Relaxed structures from a DFT study of EtCpH adsorbed on hydroxylated α-Al2O3(0001), with 15.3 bridging OH per nm²

They can include metastable forms and reference structures, such as a clean host or a free molecule. Learned potentials proposed many of the starting structures, and made any amorphous part.

The free adsorbate (C7H10), relaxed in r2SCAN+rVV10:
17
C7H10
C -1.905 -0.034 -1.511
C -1.344 -0.623 -0.225
C 0.002 -0.106 0.152
C 0.772 0.803 -0.483
C 2.015 0.998 0.257
C 2.017 0.212 1.349
C 0.736 -0.563 1.381
H -2.006 1.05 -1.433
H -1.25 -0.247 -2.357
H -2.888 -0.449 -1.733
H -1.296 -1.716 -0.311
H -2.043 -0.437 0.601
H 0.521 1.318 -1.4
H 2.804 1.675 -0.041
H 2.795 0.131 2.093
H 0.158 -0.366 2.293
H 0.909 -1.646 1.368

A slab (Al49C7H31O84), relaxed in r2SCAN+rVV10 with the first 35 atoms held:
171
Lattice="12.5758 0 0 -6.2879 10.891 0 0 0 28" pbc="T T F"
Al 0.001 0 5
Al 8.085 1.556 5
Al 3.594 3.112 5
Al -0.897 4.668 5
Al 7.187 6.224 5
Al 2.696 7.78 5
Al -1.796 9.335 5
O 11.002 0.59 5.137
O 1.299 1.069 5.137
O 3.871 1.453 5.137
O 6.511 2.146 5.137
O 9.383 2.625 5.137
O -0.621 3.009 5.137
O 2.019 3.702 5.137
O 4.892 4.181 5.137
O 7.464 4.565 5.137
O -2.472 5.258 5.137
O 0.401 5.737 5.137
O 2.972 6.121 5.137
O 5.612 6.814 5.137
O -4.091 7.293 5.137
O -1.519 7.677 5.137
O 1.121 8.369 5.137
O 3.994 8.848 5.137
O 6.565 9.233 5.137
O -3.37 9.925 5.137
O -0.498 10.404 5.137
O 2.074 10.789 5.137
Al 5.391 1.038 6.002
Al 0.899 2.594 6.002
Al 8.984 4.149 6.002
Al 4.492 5.705 6.002
Al 0.001 7.261 6.002
Al -4.49 8.817 6.002
Al 3.594 10.373 6.002
Al 2.696 0.519 6.281
Al 10.78 2.075 6.281
Al 6.288 3.631 6.281
Al 1.797 5.187 6.281
Al -2.694 6.743 6.281
Al 5.391 8.299 6.281
Al 0.898 9.854 6.281
O 4.275 0.065 7.28
O 6.789 0.559 7.278
O 9.597 0.933 7.279
O -0.217 1.622 7.281
O 2.296 2.116 7.277
O 5.106 2.489 7.279
O 7.868 3.177 7.281
O 10.382 3.671 7.279
O 0.614 4.045 7.278
O 3.377 4.733 7.281
O 5.89 5.226 7.278
O 8.699 5.6 7.279
O -1.115 6.289 7.28
O 1.399 6.783 7.279
O 4.208 7.156 7.279
O 6.97 7.844 7.28
O -3.092 8.338 7.278
O -0.283 8.712 7.279
O 2.478 9.401 7.281
O 4.992 9.895 7.278
O -4.775 10.268 7.278
Al -0.897 4.667 8.149
Al 0.002 -0.001 8.151
Al 8.085 1.555 8.151
Al 3.594 3.109 8.152
Al 7.187 6.222 8.151
Al 2.697 7.778 8.151
Al -1.796 9.335 8.152
Al 5.385 1.038 8.613
Al 0.897 2.593 8.611
Al 8.979 4.151 8.612
Al 4.489 5.704 8.611
Al -0.003 7.264 8.611
Al -4.493 8.818 8.611
Al 3.591 10.374 8.611
O 8.361 0.122 9.466
O 11.183 0.478 9.47
O 1.109 0.962 9.463
O 3.865 1.676 9.46
O 6.693 2.033 9.469
O 9.197 2.522 9.467
O -0.62 3.234 9.467
O 2.199 3.594 9.466
O 4.703 4.075 9.467
O 7.46 4.788 9.465
O -2.289 5.146 9.468
O 0.214 5.635 9.467
O 2.971 6.345 9.464
O 5.795 6.7 9.467
O 8.298 7.187 9.466
O -1.521 7.9 9.464
O 1.305 8.257 9.47
O 3.806 8.743 9.464
O 6.562 9.455 9.461
O -3.187 9.812 9.468
O -0.683 10.299 9.465
Al 2.693 0.515 10.398
Al 10.78 2.074 10.385
Al 6.285 3.628 10.39
Al 1.799 5.185 10.384
Al -2.695 6.743 10.386
Al 5.39 8.297 10.382
Al 0.899 9.854 10.387
Al 12.557 0.016 10.721
Al 8.061 1.577 10.721
Al 3.565 3.126 10.722
Al -0.922 4.69 10.718
Al 7.163 6.243 10.722
Al 2.674 7.801 10.722
Al -1.819 9.357 10.722
O 6.942 0.442 11.615
O 9.603 1.106 11.577
O -0.418 1.546 11.623
O 2.433 1.999 11.588
H 0.347 2.148 11.622
O 5.109 2.653 11.564
O 7.661 3.098 11.63
O -2.044 3.556 11.612
H 8.412 3.715 11.649
O 0.615 4.225 11.587
O 3.17 4.652 11.629
O 6.038 5.112 11.612
H 3.929 5.26 11.645
O 8.705 5.767 11.568
O -1.321 6.211 11.629
O 1.556 6.666 11.618
H -0.573 6.831 11.648
O 4.216 7.324 11.569
O 6.765 7.768 11.624
O -2.942 8.222 11.612
H 7.516 8.387 11.64
O -0.277 8.877 11.569
O 2.274 9.322 11.63
O 5.137 9.778 11.606
O -4.772 10.436 11.574
O -2.219 10.874 11.625
H 4.81 0.61 11.656
H 3.029 9.934 11.652
H 7.354 0.149 12.431
H -1.632 3.272 12.431
H 6.432 4.82 12.437
H 1.983 6.378 12.428
H -2.539 7.933 12.434
H 5.532 9.482 12.429
H 9.742 1.409 12.474
H 2.779 1.768 12.458
H 5.252 2.889 12.48
H 0.748 4.591 12.462
H 8.871 6.03 12.473
H 4.389 7.589 12.472
H -0.112 9.146 12.472
H -4.599 10.713 12.479
H 11.91 0.376 13.846
H 0.847 2.663 13.791
H 6.824 9.026 14.004
H 3.25 3.493 14.645
C 2.445 0.245 14.734
C 1.199 0.772 14.741
H 4.503 1.165 14.679
C 3.432 1.323 14.706
C 1.322 2.268 14.7
C 2.799 2.512 14.694
H -3.594 10.083 14.74
C 12.457 0.078 14.751
H 5.261 9.004 14.83
C 6.258 9.45 14.839
H 0.817 2.747 15.548
H 11.86 0.46 15.59
H 6.753 9.137 15.76

A slab (Al49C7H31O84), relaxed in r2SCAN+rVV10 with the first 35 atoms held:
171
Lattice="12.5758 0 0 -6.2879 10.891 0 0 0 28" pbc="T T F"
Al 0.001 0 5
Al 8.085 1.556 5
Al 3.594 3.112 5
Al -0.897 4.668 5
Al 7.187 6.224 5
Al 2.696 7.78 5
Al -1.796 9.335 5
O 11.002 0.59 5.137
O 1.299 1.069 5.137
O 3.871 1.453 5.137
O 6.511 2.146 5.137
O 9.383 2.625 5.137
O -0.621 3.009 5.137
O 2.019 3.702 5.137
O 4.892 4.181 5.137
O 7.464 4.565 5.137
O -2.472 5.258 5.137
O 0.401 5.737 5.137
O 2.972 6.121 5.137
O 5.612 6.814 5.137
O -4.091 7.293 5.137
O -1.519 7.677 5.137
O 1.121 8.369 5.137
O 3.994 8.848 5.137
O 6.565 9.233 5.137
O -3.37 9.925 5.137
O -0.498 10.404 5.137
O 2.074 10.789 5.137
Al 5.391 1.038 6.002
Al 0.899 2.594 6.002
Al 8.984 4.149 6.002
Al 4.492 5.705 6.002
Al 0.001 7.261 6.002
Al -4.49 8.817 6.002
Al 3.594 10.373 6.002
Al 2.696 0.519 6.28
Al 10.78 2.075 6.281
Al 6.289 3.631 6.281
Al 1.797 5.187 6.281
Al -2.694 6.743 6.281
Al 5.39 8.299 6.281
Al 0.899 9.854 6.281
O 4.275 0.066 7.279
O 6.789 0.559 7.278
O 9.597 0.933 7.281
O -0.217 1.621 7.281
O 2.297 2.115 7.278
O 5.107 2.489 7.279
O 7.869 3.177 7.282
O 10.382 3.67 7.279
O 0.615 4.045 7.279
O 3.377 4.733 7.281
O 5.891 5.227 7.278
O 8.7 5.6 7.279
O -1.114 6.288 7.28
O 1.399 6.782 7.279
O 4.208 7.156 7.279
O 6.969 7.845 7.28
O -3.093 8.339 7.276
O -0.283 8.711 7.279
O 2.478 9.4 7.282
O 4.992 9.894 7.279
O -4.776 10.268 7.278
Al 7.189 6.222 8.149
Al -1.796 9.334 8.15
Al 8.085 1.554 8.154
Al 3.595 3.11 8.15
Al -0.898 4.666 8.15
Al 2.696 7.778 8.152
Al -6.287 10.889 8.15
Al 5.388 1.037 8.611
Al 0.896 2.594 8.611
Al 8.98 4.149 8.612
Al 4.49 5.706 8.611
Al -0.004 7.263 8.611
Al -4.494 8.817 8.61
Al 3.588 10.374 8.613
O 8.358 0.119 9.467
O 11.185 0.478 9.47
O 1.112 0.965 9.466
O 3.869 1.677 9.463
O 6.694 2.033 9.47
O 9.196 2.52 9.469
O -0.622 3.233 9.465
O 2.203 3.589 9.468
O 4.706 4.076 9.466
O 7.46 4.787 9.463
O -2.288 5.144 9.469
O 0.217 5.633 9.466
O 2.972 6.344 9.464
O 5.796 6.701 9.468
O 8.297 7.187 9.464
O -1.526 7.897 9.458
O 1.304 8.253 9.472
O 3.807 8.744 9.467
O 6.564 9.456 9.464
O -3.189 9.815 9.463
O -0.687 10.298 9.462
Al 2.697 0.516 10.384
Al 10.779 2.075 10.387
Al 6.29 3.628 10.387
Al 1.8 5.186 10.381
Al -2.696 6.741 10.392
Al 5.392 8.297 10.385
Al 0.893 9.848 10.395
Al 12.553 0.021 10.721
Al 8.06 1.571 10.728
Al 3.572 3.129 10.721
Al -0.916 4.689 10.72
Al 7.164 6.242 10.718
Al 2.674 7.803 10.724
Al -1.82 9.351 10.718
O 6.929 0.442 11.609
H 4.826 0.59 11.649
O 9.605 1.101 11.571
O -0.422 1.543 11.63
O 2.448 1.998 11.612
H 0.333 2.156 11.648
O 5.112 2.656 11.571
O 7.661 3.096 11.632
O -2.037 3.558 11.619
O 0.626 4.212 11.567
O 3.176 4.652 11.629
O 6.04 5.111 11.612
H 3.935 5.26 11.644
O 8.703 5.763 11.566
O -1.315 6.212 11.62
O 1.567 6.66 11.629
H -0.583 6.852 11.628
O 4.217 7.324 11.569
O 6.769 7.766 11.628
O -2.952 8.223 11.598
H 7.525 8.378 11.637
O -0.282 8.876 11.56
O 2.274 9.322 11.629
O 5.144 9.778 11.612
H 3.023 9.941 11.647
O -4.77 10.436 11.57
O -2.221 10.874 11.626
H 8.413 3.712 11.654
H 7.283 0.143 12.45
H 2.857 1.707 12.431
H -1.623 3.254 12.43
H 6.447 4.827 12.434
H 2.029 6.34 12.409
H 5.551 9.489 12.433
H 9.767 1.361 12.477
H 5.275 2.932 12.472
H 0.795 4.48 12.47
H 8.847 6.055 12.466
H 4.384 7.593 12.472
H -2.589 8.019 12.466
H -0.157 9.148 12.475
H -4.606 10.714 12.471
H 0.209 7.088 13.783
H -2.212 5.788 13.898
H 8.246 7.235 14.046
H 1.276 9.395 14.636
C -0.133 7.598 14.696
C -2.035 8.915 14.737
C 0.255 9.043 14.681
H -3.059 9.265 14.748
C -0.868 9.791 14.692
H -0.918 10.871 14.656
C -2.458 6.382 14.789
C -1.634 7.623 14.752
H 8.068 5.681 14.867
C 8.615 6.626 14.877
H 0.305 7.05 15.54
H -2.138 5.767 15.639
H 8.358 7.151 15.799

A slab (Al49C7H31O84), relaxed in r2SCAN+rVV10 with the first 35 atoms held:
171
Lattice="12.5758 0 0 -6.2879 10.891 0 0 0 28" pbc="T T F"
Al 0.001 0 5
Al 8.085 1.556 5
Al 3.594 3.112 5
Al -0.897 4.668 5
Al 7.187 6.224 5
Al 2.696 7.78 5
Al -1.796 9.335 5
O 11.002 0.59 5.137
O 1.299 1.069 5.137
O 3.871 1.453 5.137
O 6.511 2.146 5.137
O 9.383 2.625 5.137
O -0.621 3.009 5.137
O 2.019 3.702 5.137
O 4.892 4.181 5.137
O 7.464 4.565 5.137
O -2.472 5.258 5.137
O 0.401 5.737 5.137
O 2.972 6.121 5.137
O 5.612 6.814 5.137
O -4.091 7.293 5.137
O -1.519 7.677 5.137
O 1.121 8.369 5.137
O 3.994 8.848 5.137
O 6.565 9.233 5.137
O -3.37 9.925 5.137
O -0.498 10.404 5.137
O 2.074 10.789 5.137
Al 5.391 1.038 6.002
Al 0.899 2.594 6.002
Al 8.984 4.149 6.002
Al 4.492 5.705 6.002
Al 0.001 7.261 6.002
Al -4.49 8.817 6.002
Al 3.594 10.373 6.002
Al 2.696 0.519 6.281
Al 10.78 2.075 6.281
Al 6.289 3.631 6.281
Al 1.797 5.187 6.282
Al -2.694 6.742 6.281
Al 5.39 8.299 6.282
Al 0.899 9.854 6.281
O 4.275 0.066 7.281
O 6.789 0.559 7.279
O 9.598 0.933 7.28
O -0.216 1.621 7.28
O 2.297 2.115 7.278
O 5.106 2.489 7.279
O 7.868 3.177 7.281
O 10.381 3.671 7.277
O 0.615 4.044 7.278
O 3.377 4.733 7.281
O 5.89 5.227 7.278
O 8.699 5.601 7.279
O -1.116 6.289 7.279
O 1.399 6.783 7.277
O 4.208 7.156 7.28
O 6.97 7.845 7.281
O -3.092 8.338 7.279
O -0.283 8.713 7.278
O 2.479 9.401 7.28
O 4.992 9.894 7.279
O -4.774 10.268 7.28
Al 3.593 3.111 8.15
Al -0.897 4.667 8.15
Al -1.794 9.333 8.15
Al 0.001 -0.001 8.151
Al 8.086 1.554 8.151
Al 7.187 6.222 8.151
Al 2.695 7.778 8.152
Al 5.388 1.038 8.61
Al 0.895 2.596 8.612
Al 8.98 4.15 8.611
Al 4.486 5.706 8.612
Al -0.001 7.26 8.612
Al -4.494 8.818 8.611
Al 3.591 10.373 8.611
O 8.361 0.12 9.465
O 11.186 0.477 9.47
O 1.112 0.966 9.468
O 3.87 1.676 9.464
O 6.695 2.033 9.469
O 9.196 2.52 9.467
O -0.628 3.229 9.458
O 2.203 3.588 9.47
O 4.708 4.076 9.465
O 7.462 4.789 9.464
O -2.291 5.145 9.467
O 0.211 5.628 9.46
O 2.967 6.343 9.464
O 5.796 6.7 9.468
O 8.298 7.189 9.467
O -1.52 7.901 9.464
O 1.305 8.261 9.464
O 3.806 8.745 9.465
O 6.564 9.456 9.464
O -3.187 9.813 9.469
O -0.684 10.301 9.467
Al 2.695 0.518 10.383
Al 10.78 2.073 10.387
Al 6.291 3.63 10.383
Al 1.792 5.184 10.402
Al -2.692 6.741 10.385
Al 5.389 8.297 10.384
Al 0.9 9.85 10.386
Al 12.553 0.021 10.724
Al 8.063 1.575 10.721
Al 3.574 3.132 10.718
Al -0.921 4.686 10.718
Al 7.164 6.246 10.723
Al 2.672 7.792 10.723
Al -1.819 9.355 10.72
O 6.942 0.442 11.614
H 4.827 0.599 11.644
O 9.604 1.099 11.57
O -0.422 1.543 11.631
O 2.458 1.999 11.622
O 5.116 2.655 11.568
O 7.664 3.098 11.629
O -2.044 3.554 11.614
H 8.42 3.709 11.649
O 0.617 4.211 11.558
O 3.177 4.653 11.623
O 6.046 5.11 11.619
H 3.917 5.283 11.639
O 8.706 5.768 11.57
O -1.321 6.21 11.625
O 1.532 6.671 11.586
H -0.559 6.815 11.642
O 4.219 7.32 11.559
O 6.763 7.767 11.63
O -2.942 8.223 11.612
H 7.515 8.383 11.649
O -0.279 8.884 11.573
O 2.274 9.316 11.634
O 5.14 9.778 11.612
O -4.768 10.436 11.569
O -2.217 10.878 11.629
H 0.326 2.164 11.651
H 3.029 9.929 11.65
H 7.351 0.155 12.433
H 2.886 1.679 12.421
H -1.633 3.275 12.436
H 6.471 4.81 12.426
H -2.532 7.932 12.43
H 5.535 9.488 12.437
H 9.77 1.371 12.472
H 5.292 2.919 12.47
H 0.715 4.432 12.489
H 8.869 6.042 12.472
H 1.787 6.425 12.481
H 4.378 7.595 12.461
H -0.124 9.171 12.472
H -4.605 10.702 12.473
H 2.689 3.769 13.833
H 4.282 5.966 13.919
H 3.095 8.233 13.998
H 0.275 2.976 14.728
H -0.917 5.333 14.719
C 0.754 3.945 14.756
C 2.236 4.151 14.761
C 0.149 5.151 14.757
C 2.395 5.643 14.801
C 1.162 6.201 14.786
C 3.728 6.307 14.805
H 0.944 7.262 14.784
C 3.671 7.83 14.837
H 4.676 8.257 14.796
H 2.738 3.649 15.596
H 4.309 5.941 15.661
H 3.199 8.186 15.755

A slab (Al49C7H31O84), relaxed in r2SCAN+rVV10 with the first 35 atoms held:
171
Lattice="12.5758 0 0 -6.2879 10.891 0 0 0 28" pbc="T T F"
Al 0.001 0 5
Al 8.085 1.556 5
Al 3.594 3.112 5
Al -0.897 4.668 5
Al 7.187 6.224 5
Al 2.696 7.78 5
Al -1.796 9.335 5
O 11.002 0.59 5.137
O 1.299 1.069 5.137
O 3.871 1.453 5.137
O 6.511 2.146 5.137
O 9.383 2.625 5.137
O -0.621 3.009 5.137
O 2.019 3.702 5.137
O 4.892 4.181 5.137
O 7.464 4.565 5.137
O -2.472 5.258 5.137
O 0.401 5.737 5.137
O 2.972 6.121 5.137
O 5.612 6.814 5.137
O -4.091 7.293 5.137
O -1.519 7.677 5.137
O 1.121 8.369 5.137
O 3.994 8.848 5.137
O 6.565 9.233 5.137
O -3.37 9.925 5.137
O -0.498 10.404 5.137
O 2.074 10.789 5.137
Al 5.391 1.038 6.002
Al 0.899 2.594 6.002
Al 8.984 4.149 6.002
Al 4.492 5.705 6.002
Al 0.001 7.261 6.002
Al -4.49 8.817 6.002
Al 3.594 10.373 6.002
Al 2.696 0.519 6.281
Al 10.78 2.075 6.281
Al 6.288 3.631 6.281
Al 1.797 5.187 6.281
Al -2.694 6.743 6.28
Al 5.391 8.299 6.281
Al 0.899 9.854 6.281
O 4.276 0.066 7.28
O 6.789 0.559 7.278
O 9.598 0.933 7.28
O -0.218 1.622 7.281
O 2.297 2.115 7.278
O 5.106 2.489 7.279
O 7.869 3.177 7.281
O 10.382 3.671 7.279
O 0.614 4.045 7.278
O 3.377 4.733 7.281
O 5.891 5.226 7.279
O 8.7 5.6 7.279
O -1.114 6.289 7.28
O 1.399 6.783 7.278
O 4.208 7.157 7.279
O 6.97 7.844 7.279
O -3.092 8.338 7.277
O -0.283 8.712 7.279
O 2.478 9.401 7.281
O 4.991 9.895 7.278
O -4.775 10.267 7.277
Al -0.896 4.667 8.149
Al 8.085 1.555 8.15
Al 3.594 3.11 8.153
Al 7.188 6.223 8.15
Al 2.697 7.778 8.15
Al -1.797 9.335 8.15
Al -6.286 10.889 8.151
Al 5.385 1.039 8.612
Al 0.897 2.592 8.612
Al 8.98 4.151 8.611
Al 4.489 5.704 8.611
Al -0.002 7.264 8.611
Al -4.493 8.82 8.611
Al 3.591 10.374 8.611
O 8.361 0.121 9.465
O 11.183 0.476 9.474
O 1.108 0.959 9.461
O 3.866 1.677 9.464
O 6.695 2.033 9.468
O 9.197 2.521 9.467
O -0.621 3.234 9.466
O 2.202 3.594 9.465
O 4.705 4.075 9.467
O 7.462 4.788 9.465
O -2.289 5.147 9.467
O 0.214 5.635 9.464
O 2.971 6.345 9.464
O 5.795 6.7 9.469
O 8.297 7.189 9.466
O -1.52 7.901 9.464
O 1.305 8.257 9.47
O 3.807 8.745 9.467
O 6.557 9.452 9.455
O -3.182 9.813 9.462
O -0.681 10.3 9.466
Al 2.694 0.518 10.395
Al 10.782 2.074 10.385
Al 6.287 3.628 10.387
Al 1.799 5.185 10.383
Al -2.695 6.744 10.385
Al 5.391 8.297 10.381
Al 0.9 9.854 10.387
Al 12.559 0.017 10.723
Al 8.063 1.576 10.721
Al 3.569 3.125 10.726
Al -0.921 4.692 10.718
Al 7.163 6.241 10.721
Al 2.674 7.8 10.722
Al -1.817 9.361 10.72
O -4.762 10.434 11.54
O 6.942 0.442 11.614
O 9.604 1.103 11.575
O -0.42 1.545 11.626
O 2.42 2.008 11.578
H 0.347 2.145 11.635
O 5.113 2.651 11.566
O 7.663 3.097 11.63
O -2.046 3.558 11.608
H 8.415 3.714 11.647
O 0.617 4.228 11.578
O 3.176 4.654 11.625
O 6.039 5.11 11.612
H 3.933 5.264 11.642
O 8.706 5.769 11.568
O -1.322 6.213 11.629
O 1.556 6.666 11.617
H -0.572 6.831 11.648
O 4.216 7.326 11.569
O 6.767 7.765 11.628
O -2.944 8.227 11.612
H 7.524 8.375 11.633
O -0.277 8.877 11.569
O 2.274 9.321 11.63
O 5.154 9.775 11.625
O -2.222 10.876 11.628
H 4.806 0.613 11.661
H 3.026 9.937 11.655
H 7.349 0.153 12.434
H -1.646 3.276 12.434
H 6.438 4.819 12.435
H 1.972 6.377 12.433
H -2.539 7.936 12.432
H 5.592 9.458 12.42
H 9.749 1.395 12.474
H 2.644 1.742 12.475
H 5.279 2.895 12.476
H 0.755 4.567 12.463
H 8.872 6.032 12.472
H 4.375 7.605 12.47
H -0.109 9.145 12.471
H -4.532 10.486 12.472
H 12.262 0.447 13.812
H 2.407 3.96 13.893
H 0.051 3.078 13.964
H 7.201 9.052 14.614
C 0.308 0.369 14.717
H -2.89 9.925 14.667
C -5.055 10.083 14.678
C -3.784 10.532 14.71
C 2.504 1.1 14.782
C 1.229 1.552 14.793
H 3.398 1.71 14.818
C 0.721 2.95 14.825
C 1.803 4.021 14.803
H 1.357 5.019 14.847
H 12.189 0.332 15.566
H 0.082 3.08 15.708
H 2.469 3.924 15.663
